Relaxed point defects in K2TiSeS2 (C2/c)

Each is one defect in a periodic cell, named by the atoms that it adds and removes. Nearby atoms may have rearranged, and its site needn't be the most stable one. Unless it was free, the lattice is the bulk crystal's, which may come from another functional.

One K vacancy (K15S16Se8Ti8, charge -1), relaxed in r2SCAN+rVV10:
47
Lattice="-5.0829 7.5275 6.4758 -5.0829 -7.5275 6.4758 4.1311 0 12.3044" pbc="T T T"
K -1.12 -1.482 4.605
S 0.482 0.624 6.147
S -3.566 -0.792 6.433
Ti 1.686 -0.573 7.725
K -2.138 1.585 7.685
K -1.964 -3.952 7.789
Se -5.475 -3.105 8.047
K -5.452 -6.202 8.071
Ti -5.46 -0.72 8.056
S -0.223 -0.417 9.279
S -3.659 6.764 9.512
S -4.307 0.525 9.636
S -7.348 -0.787 9.688
Se -3.054 -4.496 10.83
Ti 1.031 0.67 10.887
K -3.007 3.801 10.906
Se -6.443 2.962 10.978
K -2.456 -1.459 11.19
Ti -6.221 0.583 11.17
K -6.189 -3.407 11.311
S 1.971 -0.759 12.44
S -0.933 0.878 12.484
S -5.014 -0.583 12.773
S -8.035 0.6 12.868
Se -0.391 -2.952 13.684
Ti 0.034 -0.585 13.963
K 0.267 3.571 14.133
K -3.396 -4.226 14.201
K -3.372 1.482 14.236
Se -3.428 4.56 14.178
Ti -6.808 -0.574 14.447
Se -6.405 -2.947 14.707
S 1.256 0.582 15.559
S -1.757 -0.62 15.653
S -2.183 -6.924 15.799
S -5.849 0.883 15.945
K -0.61 -3.422 17.099
K -4.331 -1.456 17.236
Ti -0.563 0.569 17.24
Se -0.386 2.96 17.39
K -0.565 6.048 17.369
Ti -7.808 0.676 17.526
K -3.788 3.839 17.481
Se -3.766 -4.496 17.552
S -2.475 0.525 18.785
S -6.563 -0.414 19.146
K -4.641 1.591 20.734

S in place of one K atom (K15S17Se8Ti8, charge -1), relaxed in r2SCAN+rVV10:
48
Lattice="-5.0829 7.5275 6.4758 -5.0829 -7.5275 6.4758 4.1311 0 12.3044" pbc="T T T"
K -1.079 -1.376 4.722
S 0.635 0.749 6.229
S -3.555 -0.716 6.463
Se -2.463 4.559 7.523
Ti 1.68 -0.651 7.72
K -1.694 -4.224 7.986
K -1.791 1.469 8.035
K -5.554 3.317 7.974
Ti -5.408 -0.766 8.107
S -4.569 -2.956 8.805
S -0.202 -0.793 9.37
S -3.851 7.181 9.446
S -4.341 0.661 9.6
S -7.283 -0.783 9.724
Se 0.326 2.934 10.542
K -6.555 -4.063 10.946
Ti 0.837 0.592 10.869
K -2.836 4.14 10.867
K -2.747 -1.516 11.028
Se -6.062 3.013 11.228
Se -2.089 -4.578 11.302
Ti -6.168 0.575 11.253
S 2.128 -0.481 12.497
S -0.98 0.472 12.538
S -5.117 -0.71 12.834
S -8.09 0.797 12.783
K -0.176 3.356 13.865
Ti 0.33 -0.689 14.047
Se 0.487 -3.1 14.148
Se -3.568 4.455 14.081
K -3.089 -3.97 14.299
Ti -7.142 -0.623 14.313
K -3.308 1.332 14.377
S 1.271 0.701 15.627
S -1.635 -0.926 15.69
S -2.288 -6.904 15.802
S -5.79 0.4 15.943
Se -0.925 2.921 16.973
Ti -0.63 0.492 17.176
K -0.116 -3.821 17.294
K -4.046 4.124 17.383
K -0.5 6.046 17.373
K -4.049 -1.567 17.496
Ti -7.587 0.608 17.53
S -2.415 0.575 18.859
S -6.615 -0.83 19.095
Se -2.131 -3.233 19.704
K -4.912 1.298 20.489

Se in place of one K atom (K15S16Se9Ti8, charge +1), loosely relaxed in r2SCAN+rVV10:
48
Lattice="-5.0829 7.5275 6.4758 -5.0829 -7.5275 6.4758 4.1311 0 12.3044" pbc="T T T"
K -1.105 -1.503 4.658
S 0.494 0.77 6.123
S -3.621 -0.817 6.443
Ti 1.687 -0.487 7.734
K -2.166 -4.13 7.83
K -1.93 1.413 7.843
Se -2.319 4.591 7.928
Se -5.5 -3.222 8.021
Se -5.436 -6.209 8.076
Ti -5.467 -0.793 8.052
K -5.452 3.284 8.055
S -4.066 7.347 9.126
S -0.074 -0.498 9.445
S -4.283 0.51 9.545
S -7.311 -0.808 9.664
Ti 1.049 0.842 10.933
K -2.491 -1.326 11.105
K -2.6 3.835 11.135
Se -2.447 -4.383 11.18
K -6.207 -3.753 11.19
Ti -6.093 0.506 11.158
Se -5.893 2.911 11.312
S -8.003 0.664 12.607
S -0.8 0.684 12.58
S -5.043 -0.843 12.766
S 2.383 -0.133 12.836
Se 0.642 -2.912 13.993
K 0.421 3.402 14.098
K -3.448 -3.811 14.194
Ti -6.962 -0.595 14.168
K -3.393 1.457 14.206
Se -3.402 4.665 14.204
Ti 0.189 -0.577 14.25
S -1.737 -0.838 15.645
S -2.198 -6.751 15.817
S -5.98 0.677 15.839
S 1.223 0.682 15.819
Se -0.908 2.918 17.093
Se -4.358 -4.374 17.225
K -0.597 -3.744 17.185
K -4.277 -1.32 17.329
Ti -0.693 0.512 17.251
K -4.199 3.804 17.269
K -0.61 6.027 17.29
Ti -7.826 0.826 17.485
S -2.501 0.535 18.874
S -6.705 -0.505 18.98
K -4.863 1.435 20.569

Se in place of one K atom (K15S16Se9Ti8, charge -1), loosely relaxed in r2SCAN+rVV10:
48
Lattice="-5.0829 7.5275 6.4758 -5.0829 -7.5275 6.4758 4.1311 0 12.3044" pbc="T T T"
K -1.164 -1.419 4.597
S 0.612 0.689 6.183
S -3.599 -0.729 6.416
Se -2.437 4.53 7.643
Ti 1.705 -0.65 7.732
K -1.496 -4.173 8.047
Ti -5.468 -0.781 8.034
K -1.817 1.422 7.996
K -5.486 3.261 8.069
Se -4.568 -3.187 8.762
S -0.194 -0.826 9.327
S -3.87 7.192 9.433
S -4.359 0.6 9.562
S -7.317 -0.76 9.694
Se 0.285 2.922 10.541
Ti 0.793 0.59 10.863
K -2.794 4.183 10.946
K -2.751 -1.54 10.963
K -6.669 -3.918 11.052
Ti -6.139 0.518 11.245
Se -2.031 -4.567 11.354
Se -5.884 2.964 11.365
S 2.114 -0.416 12.49
S -1.004 0.414 12.491
S -5.159 -0.875 12.77
S -8.053 0.793 12.776
K -0.159 3.27 13.909
Ti 0.327 -0.663 14.078
K -3.432 1.306 14.143
Se -3.339 4.451 14.238
K -3.222 -3.934 14.267
Se 0.634 -3.043 14.33
Ti -7.163 -0.63 14.341
S -1.678 -0.809 15.618
S 1.258 0.763 15.615
S -2.313 -6.847 15.769
S -5.811 0.444 15.899
Se -0.834 2.974 17.095
Ti -0.652 0.545 17.164
K -0.545 6.108 17.345
K -0.039 -3.931 17.442
K -4.079 -1.545 17.404
Ti -7.619 0.634 17.537
K -3.983 4.139 17.496
S -2.455 0.602 18.826
S -6.608 -0.793 19.054
Se -2.249 -3.152 19.589
K -4.951 1.362 20.45

Se in place of one Ti atom (K16S16Se9Ti7, charge +2), loosely relaxed in r2SCAN+rVV10:
48
Lattice="-5.0829 7.5275 6.4758 -5.0829 -7.5275 6.4758 4.1311 0 12.3044" pbc="T T T"
K -1.204 -1.535 4.674
S 0.527 0.675 6.127
S -3.762 -0.93 6.202
Ti 1.712 -0.542 7.741
Se -2.218 4.441 7.689
K -2.208 1.297 7.753
K -1.885 -4.049 7.893
Se -5.443 -0.924 8.031
K -5.463 -6.183 8.055
Se -5.391 -3.249 8.072
K -5.46 4.006 8.052
S -0.233 -0.52 9.245
S -3.806 6.874 9.536
S -7.174 -0.957 9.882
S -4.757 1.379 9.855
K -2.976 -1.236 10.582
Ti 0.913 0.703 10.827
Se -2.552 -4.443 11.049
K -2.29 4.254 11.024
K -5.926 -3.743 11.267
Ti -6.209 0.409 11.474
Se -5.212 2.82 11.554
S 2.091 -0.637 12.396
S -0.985 0.438 12.417
S -5.072 -0.905 12.852
S -8.044 0.801 12.862
Ti 0.292 -0.686 13.936
K 0.193 3.541 14.059
K -3.421 -3.904 14.207
K -3.41 1.404 14.184
Se 0.517 -3.058 14.264
Se -3.313 4.597 14.252
Ti -7.095 -0.708 14.468
S -1.732 -0.881 15.544
S 1.231 0.838 15.54
S -2.228 -6.801 15.813
S -5.819 0.436 15.975
Se -1.675 2.819 16.834
Ti -0.605 0.447 16.917
K -0.884 -3.734 17.146
K -0.547 5.981 17.215
Se -4.254 -4.429 17.378
K -4.535 4.274 17.413
Ti -7.708 0.69 17.585
K -3.821 -1.215 17.817
S -2.033 1.394 18.565
S -6.534 -0.502 19.164
K -4.571 1.32 20.667
